Relaxed point defects in ErNiAl (P-62m)

Each is one defect in a periodic cell, named by the atoms that it adds and removes. Nearby atoms may have rearranged, and its site needn't be the most stable one. Unless it was free, the lattice is the bulk crystal's, which may come from another functional.

One interstitial H atom (Al6Er6HNi6), relaxed in r2SCAN with the lattice free:
19
Lattice="3.4365 5.9522 0 3.4365 -5.9522 0 0 0 -7.7421" pbc="T T T"
Er 2.082 -3.47 -7.726
Er 5.402 -2.414 -7.726
Er 2.827 -0.067 -7.726
Ni 0.001 0 -7.726
H 3.437 1.984 -7.726
Ni 3.437 1.984 -5.894
Ni 3.437 -1.984 -5.752
Al 5.257 0.005 -5.781
Al 0.813 1.397 -5.781
Al 4.241 4.55 -5.781
Ni 0.001 0 -3.854
Er 2.861 0.035 -3.854
Er 5.413 2.46 -3.854
Er 2.037 3.458 -3.854
Ni 3.437 -1.984 -1.957
Al 5.257 0.005 -1.928
Al 0.813 1.397 -1.928
Al 4.241 4.55 -1.928
Ni 3.437 1.984 -1.815
